Relaxed structures: Fm-3m Co(111) on R3c Ag3AsS3(11-20)

10 cells of Co(111) on 1 of Ag3AsS3(11-20), with [21-3] along [1-10-1]; the film is strained by +4.7% and −1.7% in the plane and −1.6% along its normal. The learned potential PET-MAD placed the film on the substrate, for up to three pairs of terminations. DFT then relaxed up to 6 Å on each side of the interface, with the rest of the substrate held and the rest of the film rigid, and the same atoms of each slab alone.

The interface (Ag30As10Co60S30), relaxed in r2SCAN+rVV10:
130
Lattice="6.8511 0 0 -3.0532 7.9772 0 0 0 50.4" pbc="T T F"
S 1.017 4.064 6.603
S 5.815 0.233 7.083
Ag -1.056 2.794 7.177
Ag -0.698 5.55 7.371
Ag 0.678 7.84 8.322
As 2.194 4.741 8.423
S 3.59 2.913 8.523
As 0.295 0.805 8.788
S -1.448 6.929 9.146
Ag -1.381 3.795 9.914
S 1.023 4.209 10.357
S 5.685 0.377 10.504
Ag 3.119 1.812 10.684
Ag 0.36 6.391 11.284
Ag 3.535 6.383 11.687
Ag -0.125 1.601 12.299
S 4.467 4.244 12.354
S 2.37 0.349 12.481
Ag 2.184 3.764 13.074
S 2.108 6.998 14.013
As 3.847 0.886 14.139
As -1.105 4.875 14.139
S 0.209 3.009 14.266
Ag -2.768 7.753 15.204
S 4.269 4.338 15.797
S 2.568 0.255 15.924
Ag 1.774 5.59 15.979
Ag 1.636 2.394 16.591
Ag 5.061 2.394 17.044
S 5.993 0.255 17.711
Ag -1.651 5.59 17.656
S 0.843 4.338 17.838
Ag 0.657 7.753 18.431
S 3.634 3.009 19.37
As 0.422 0.886 19.496
As 2.321 4.875 19.496
S -1.318 6.998 19.623
Ag -1.242 3.764 20.561
S 5.795 0.349 21.154
Ag 3.301 1.601 21.336
S 1.041 4.244 21.281
Ag 0.109 6.383 21.948
Ag 3.535 6.383 22.401
Ag -0.125 1.601 23.013
S 4.467 4.244 23.068
S 2.37 0.349 23.195
Ag 2.184 3.764 23.788
S 2.108 6.998 24.727
As 3.847 0.886 24.853
As -1.105 4.875 24.853
S 0.209 3.009 24.98
Ag -2.768 7.753 25.918
S 4.269 4.338 26.511
S 2.568 0.255 26.638
Ag 1.774 5.59 26.693
Ag 1.619 2.399 27.388
Ag 5.444 2.375 27.47
Ag -1.448 5.84 28.011
S 5.912 0.239 28.561
S 0.76 4.384 28.565
Ag 3.539 1.133 29.177
S 3.849 3.718 29.9
S -1.104 7.218 29.962
As 0.534 1.013 30.094
As 2.009 4.914 30.419
Ag 4.183 2.143 31.739
Ag -1.606 5.21 31.651
Ag 0.675 7.243 31.69
S 0.768 3.62 32.104
S 6.255 0.211 32.164
Co 1.32 2.334 33.846
Co -0.747 3.959 33.831
Co 3.217 0.769 33.908
Co 5.623 1.568 33.874
Co 1.677 4.757 33.852
Co -0.371 6.364 33.941
Co 2.111 7.093 33.909
Co -2.237 7.931 33.867
Co 3.696 3.218 33.983
Co 4.1 5.554 33.979
Co 6.206 0.215 35.83
Co -0.182 2.597 35.804
Co 2.212 3.409 35.84
Co 0.251 4.997 35.832
Co 1.788 1.011 35.852
Co 4.216 1.812 35.866
Co 4.707 4.204 35.869
Co 2.672 5.798 35.879
Co -1.731 6.602 35.891
Co 0.708 7.395 35.856
Co 4.779 0.453 37.866
Co 0.36 1.253 37.861
Co 2.8 2.054 37.867
Co 5.246 2.847 37.868
Co 0.814 3.646 37.864
Co 3.261 4.441 37.866
Co -1.159 5.249 37.875
Co 1.263 6.039 37.875
Co 3.697 6.84 37.874
Co -0.71 7.645 37.875
Co 3.37 0.695 39.87
Co 5.806 1.492 39.87
Co 1.389 2.29 39.87
Co 3.825 3.088 39.87
Co -0.591 3.885 39.87
Co 1.844 4.683 39.87
Co 4.279 5.481 39.87
Co -0.137 6.279 39.87
Co 2.298 7.076 39.87
Co -2.118 7.874 39.87
Co 6.314 0.163 41.858
Co 1.898 0.961 41.858
Co 4.333 1.758 41.858
Co -0.082 2.556 41.858
Co 2.353 3.354 41.858
Co 4.788 4.151 41.858
Co 0.372 4.949 41.858
Co 2.807 5.747 41.858
Co -1.609 6.544 41.858
Co 0.826 7.342 41.858
Co 4.842 0.429 43.847
Co 0.426 1.226 43.847
Co 2.861 2.024 43.847
Co 5.297 2.822 43.847
Co 0.881 3.619 43.847
Co 3.316 4.417 43.847
Co -1.1 5.215 43.847
Co 1.335 6.013 43.847
Co 3.77 6.81 43.847
Co -0.646 7.608 43.847

The strained slab of Fm-3m Co(111) alone (Co60), relaxed in r2SCAN+rVV10:
60
Lattice="6.8511 0 0 -3.0532 7.9772 0 0 0 23.04" pbc="T T F"
Co 3.187 0.772 6.567
Co 5.622 1.57 6.567
Co 1.206 2.368 6.567
Co 3.641 3.166 6.567
Co -0.774 3.963 6.567
Co 1.661 4.761 6.567
Co 4.096 5.559 6.567
Co -0.32 6.356 6.567
Co 2.115 7.154 6.567
Co -2.301 7.952 6.567
Co 6.158 0.23 8.49
Co 1.742 1.028 8.49
Co 4.177 1.826 8.49
Co -0.239 2.623 8.49
Co 2.197 3.421 8.49
Co 4.632 4.219 8.49
Co 0.216 5.016 8.49
Co 2.651 5.814 8.49
Co -1.765 6.612 8.49
Co 0.67 7.41 8.49
Co 4.706 0.487 10.515
Co 0.29 1.285 10.515
Co 2.725 2.083 10.515
Co 5.161 2.88 10.515
Co 0.745 3.678 10.515
Co 3.18 4.476 10.515
Co -1.236 5.273 10.515
Co 1.199 6.071 10.515
Co 3.634 6.869 10.515
Co -0.782 7.667 10.515
Co 3.253 0.745 12.514
Co 5.689 1.543 12.514
Co 1.273 2.341 12.514
Co 3.708 3.138 12.514
Co -0.708 3.936 12.514
Co 1.727 4.734 12.514
Co 4.162 5.531 12.514
Co -0.254 6.329 12.514
Co 2.181 7.127 12.514
Co -2.235 7.925 12.514
Co 6.198 0.213 14.503
Co 1.782 1.011 14.503
Co 4.217 1.809 14.503
Co -0.199 2.607 14.503
Co 2.236 3.404 14.503
Co 4.671 4.202 14.503
Co 0.255 5 14.503
Co 2.69 5.797 14.503
Co -1.726 6.595 14.503
Co 0.709 7.393 14.503
Co 4.726 0.479 16.492
Co 0.31 1.277 16.492
Co 2.745 2.075 16.492
Co 5.18 2.872 16.492
Co 0.764 3.67 16.492
Co 3.199 4.468 16.492
Co -1.217 5.266 16.492
Co 1.218 6.063 16.492
Co 3.653 6.861 16.492
Co -0.763 7.659 16.492
